Relaxed surfaces of Al3BN4 (Cm)

Miller indices refer to the conventional cell with roughly a = 10.9 Å, b = 3.0 Å, c = 5.2 Å, beta = 117.6°. A slab's termination, or an adsorbate's site, needn't be the most stable one. Unless it was free, the lattice is the bulk crystal's, which may come from another functional.

A (31-3) slab (21 Al, 7 B and 28 N atoms), relaxed in r2SCAN with the first 24 atoms held:
56
Lattice="7.0361 0 0 0.5399 7.068 0 0 0 23.1163" pbc="T T F"
N 5.726 1.53 9.947
Al 6.971 0.104 10.03
B 6.627 3.074 9.978
N 5.532 4.237 10.012
N 1.608 0.802 10.069
Al 3.817 3.513 10.056
Al 3.373 6.523 10.086
N 2.465 4.877 10.183
N 0.599 3.285 11.44
Al 1.844 1.859 11.524
B 1.5 4.83 11.472
Al 5.727 5.269 11.549
N 7.442 5.992 11.506
Al 4.743 1.211 11.579
N 3.518 2.558 11.562
N 4.374 6.632 11.676
N 2.509 5.04 12.934
N 1.775 0.679 12.999
Al 3.754 3.615 13.017
B 3.41 6.585 12.965
Al 0.6 7.024 13.043
Al 6.652 2.966 13.072
N 5.427 4.313 13.056
N 5.744 1.32 13.169
N 5.492 4.361 6.883
N 1.686 0.603 7.076
Al 3.817 3.824 7.104
Al 6.978 0.123 7.152
N 5.601 1.281 7.151
Al 6.351 2.896 7.342
N 2.681 5.176 7.288
B 3.098 6.577 7.447
B 4.591 1.232 8.287
N 3.605 2.481 8.392
Al 5.599 5.396 8.411
N 4.337 6.864 8.412
Al 1.884 1.761 8.512
N 7.258 6.093 8.546
Al 1.462 4.758 8.62
N 0.56 3.114 8.673
B 4.757 1.247 14.443
N 4.473 6.828 14.431
N 3.659 2.402 14.466
Al 1.974 1.688 14.629
Al 5.69 5.356 14.592
N 7.375 6.088 14.645
N 0.616 3.038 14.65
Al 1.568 4.692 14.654
B 6.407 2.917 15.567
N 5.691 1.571 15.734
Al 7.006 0.33 15.906
Al 4.039 3.435 15.946
Al 3.315 6.454 15.876
N 5.711 4.089 15.964
N 2.82 4.751 16.003
N 1.679 0.747 16.185

A (010) slab (21 Al, 7 B and 28 N atoms), relaxed in r2SCAN with the first 24 atoms held:
56
Lattice="5.1704 0 0 0.1433 9.5988 0 0 0 22.8988" pbc="T T F"
N 1.744 0.471 9.953
Al 1.791 2.292 9.953
N 5.084 2.75 9.953
Al 5.209 4.64 9.953
N 1.753 5.437 9.953
B 1.738 7.034 9.953
N 0.26 7.674 9.953
Al 5.312 9.595 9.953
N 4.267 0.638 11.449
B 4.252 2.235 11.449
N 2.773 2.874 11.449
Al 2.656 4.796 11.449
N 4.401 5.271 11.449
Al 4.448 7.091 11.449
N 2.571 7.549 11.449
Al 2.695 9.44 11.449
N 1.744 0.471 12.946
Al 1.791 2.292 12.946
N 5.084 2.75 12.946
Al 5.209 4.64 12.946
N 1.753 5.437 12.946
B 1.738 7.034 12.946
N 0.26 7.674 12.946
Al 5.312 9.595 12.946
N 1.821 0.484 6.79
N 1.738 5.554 7.011
Al 0.326 9.429 7.03
Al 1.679 2.199 7.14
Al 0.163 4.678 7.104
N 0.307 7.644 7.063
N 5.193 2.893 7.26
B 1.546 6.941 7.396
N 4.319 0.631 8.375
N 2.818 2.869 8.429
Al 2.654 4.779 8.416
Al 2.714 9.48 8.367
B 4.338 2.299 8.452
N 4.365 5.312 8.464
Al 4.39 7.119 8.451
N 2.518 7.563 8.525
B 4.338 2.299 14.446
N 4.365 5.312 14.435
Al 4.39 7.119 14.448
N 2.518 7.563 14.373
N 4.319 0.631 14.524
N 2.818 2.869 14.469
Al 2.654 4.779 14.483
Al 2.714 9.48 14.532
B 1.546 6.941 15.503
N 5.193 2.893 15.639
Al 1.679 2.199 15.759
Al 0.163 4.678 15.794
N 0.307 7.644 15.836
N 1.738 5.554 15.888
Al 0.326 9.429 15.869
N 1.821 0.484 16.109

A (11-1) slab (12 Al, 4 B and 16 N atoms), relaxed in r2SCAN with the first 16 atoms held:
32
Lattice="5.6206 0 0 -2.5116 5.1014 0 0 0 22.6342" pbc="T T F"
Al 0.794 1.273 9.613
Al 2.23 3.928 9.598
N 0.672 5.004 9.55
N -0.899 2.186 9.687
B 3.514 1.423 10.432
N 2.144 2.243 10.451
Al -0.559 3.852 10.494
N -2.092 4.834 10.484
N 3.98 1.173 12.14
Al 5.539 0.097 12.189
Al 1.591 2.543 12.203
N -0.102 3.456 12.277
B -1.309 2.694 13.022
N 2.941 3.513 13.042
Al 2.75 0.021 13.084
N 1.216 1.003 13.074
Al 5.45 0.094 7.148
N 3.878 0.92 7.098
Al 1.412 2.678 7.165
N -0.014 3.73 7.233
N 1.326 0.95 7.748
B 2.761 0.071 7.758
N 2.791 3.565 7.833
Al 4.303 2.56 7.868
N -0.791 2.446 14.674
Al 0.793 1.343 14.884
Al 2.379 3.767 14.914
N 0.716 4.707 14.883
B -0.647 3.963 15.178
Al 3.489 1.365 15.48
N -1.791 4.7 15.504
N 2.036 2.252 15.801

A (10-1) slab (12 Al, 4 B and 16 N atoms), relaxed in r2SCAN with the first 16 atoms held:
32
Lattice="2.9929 0 0 0 9.5998 0 0 0 22.772" pbc="T T F"
B 1.496 7.379 9.545
N 1.496 4.341 9.649
N 1.496 8.975 9.584
Al 1.496 2.52 9.669
N 0 6.852 10.37
Al 0 0.004 10.496
Al 0 4.959 10.466
N 0 1.923 10.642
B 0 2.541 12.13
N 0 4.137 12.169
N 0 9.102 12.234
Al 0 7.282 12.253
N 1.496 2.013 12.955
Al 1.496 0.121 13.051
Al 1.496 4.765 13.081
N 1.496 6.684 13.227
N 0 9.17 6.889
N 0 4.136 7.1
B 0 2.79 7.396
Al 0 7.511 7.384
Al 1.496 0.196 7.643
N 1.496 2.086 7.787
Al 1.496 4.837 7.862
N 1.496 6.725 8.055
B 1.496 7.322 14.726
N 1.496 8.848 14.716
Al 1.496 2.346 14.927
N 1.496 4.27 14.964
Al 0 5.148 15.509
N 0 6.933 15.476
Al 0 9.432 15.532
N 0 1.61 15.63
